Relaxed structures: NiAl(110) on ZrO2(101) (tetragonal zirconia structure)

The metal film is strained to fit the substrate, and the learned potential PET-MAD placed it. DFT then relaxed the substrate's upper half and the film's two nearest planes, with the rest of the film rigid.

The substrate's slab alone (48 O and 24 Zr atoms), relaxed in r2SCAN+rVV10:
72
Lattice="-6.3211 7.187 0 -6.3211 -7.187 0 0 0 26.8552" pbc="T T F"
O -7.342 -5.202 5.5
O -7.342 -1.609 5.5
O -7.342 1.985 5.5
O -7.342 5.578 5.5
O -4.515 -3.549 5.751
O -10.836 0.044 5.751
O -4.515 0.044 5.751
O -4.515 3.638 5.751
Zr -5.489 -5.314 6.36
Zr -5.489 -1.721 6.36
Zr -5.489 1.873 6.36
Zr -5.489 5.466 6.36
Zr -8.568 -3.667 6.455
Zr -8.568 -0.074 6.455
Zr -2.247 -0.074 6.455
Zr -8.568 3.519 6.455
O -9.403 -1.803 7.049
O -3.082 -1.803 7.049
O -9.403 1.79 7.049
O -3.082 1.79 7.049
O -6.687 -3.484 7.276
O -6.687 0.109 7.276
O -0.366 0.109 7.276
O -6.687 3.703 7.276
O -5.257 -5.293 8.438
O -5.257 -1.7 8.438
O -5.257 1.894 8.438
O -5.257 5.487 8.438
O -8.82 -3.594 8.737
O -8.82 0 8.737
O -2.499 0 8.737
O -8.82 3.594 8.737
Zr -6.514 -3.594 9.327
Zr -9.674 -1.797 9.327
Zr -3.353 -1.797 9.327
Zr -6.514 0 9.327
Zr -0.193 0 9.327
Zr -9.674 1.797 9.327
Zr -3.353 1.797 9.327
Zr -6.514 3.594 9.327
O -7.405 -5.387 9.935
O -7.405 -1.793 9.935
O -7.405 1.8 9.935
O -7.405 5.394 9.935
O -4.619 -3.496 10.213
O -10.94 0.098 10.213
O -4.619 0.097 10.213
O -4.619 3.691 10.213
O -9.519 -1.69 11.379
O -3.198 -1.69 11.379
O -9.519 1.903 11.379
O -3.198 1.903 11.379
O -6.782 -3.595 11.605
O -6.782 -0.001 11.605
O -0.461 -0.001 11.605
O -6.782 3.592 11.605
Zr -7.636 -5.45 12.194
Zr -7.636 -1.856 12.194
Zr -7.636 1.737 12.194
Zr -7.636 5.331 12.194
Zr -4.395 -3.528 12.296
Zr -10.716 0.065 12.296
Zr -4.395 0.065 12.296
Zr -4.395 3.659 12.296
O -5.363 -5.35 12.909
O -5.363 -1.756 12.909
O -5.363 1.837 12.909
O -5.363 5.431 12.909
O -8.853 -3.426 13.144
O -8.853 0.167 13.144
O -2.532 0.167 13.144
O -8.853 3.761 13.144

The strained film alone (32 Al and 32 Ni atoms), relaxed in r2SCAN+rVV10:
64
Lattice="-6.3211 7.187 0 -6.3211 -7.187 0 0 0 26.8552" pbc="T T F"
Al -5.356 -5.376 15.172
Al -6.146 -2.681 15.172
Al -2.196 -1.782 15.172
Al -10.887 -0.884 15.172
Al -6.936 0.015 15.172
Al -2.986 0.913 15.172
Al -7.726 2.71 15.172
Al -3.776 3.608 15.172
Ni -7.726 -4.477 15.374
Ni -3.776 -3.579 15.374
Ni -8.516 -1.782 15.374
Ni -4.566 -0.884 15.374
Ni -0.615 0.014 15.374
Ni -9.306 0.913 15.374
Ni -5.356 1.811 15.374
Ni -6.146 4.506 15.374
Al -7.332 -5.825 17.296
Ni -5.752 -4.028 17.314
Al -8.122 -3.13 17.296
Ni -10.492 -2.231 17.314
Al -4.171 -2.231 17.296
Ni -6.542 -1.333 17.314
Al -8.912 -0.435 17.296
Ni -2.591 -0.435 17.314
Ni -11.283 0.464 17.314
Al -4.961 0.464 17.296
Ni -7.332 1.362 17.314
Al -9.702 2.26 17.296
Ni -3.381 2.26 17.314
Al -5.751 3.159 17.296
Ni -8.122 4.057 17.314
Al -6.542 5.854 17.296
Al -5.357 -5.376 19.33
Ni -7.727 -4.477 19.33
Ni -3.776 -3.579 19.33
Al -6.147 -2.681 19.33
Ni -8.517 -1.782 19.33
Al -2.196 -1.782 19.33
Al -10.887 -0.884 19.33
Ni -4.566 -0.884 19.33
Al -6.937 0.014 19.33
Ni -0.616 0.015 19.33
Ni -9.307 0.913 19.33
Al -2.986 0.913 19.33
Ni -5.357 1.811 19.33
Al -7.727 2.71 19.33
Al -3.776 3.608 19.33
Ni -6.147 4.506 19.33
Al -7.332 -5.825 21.35
Ni -5.752 -4.028 21.35
Al -8.122 -3.13 21.35
Ni -10.492 -2.231 21.35
Al -4.171 -2.231 21.35
Ni -6.542 -1.333 21.35
Al -8.912 -0.435 21.35
Ni -2.591 -0.435 21.35
Ni -11.283 0.464 21.35
Al -4.961 0.464 21.35
Ni -7.332 1.362 21.35
Al -9.702 2.26 21.35
Ni -3.381 2.26 21.35
Al -5.752 3.159 21.35
Ni -8.122 4.057 21.35
Al -6.542 5.854 21.35
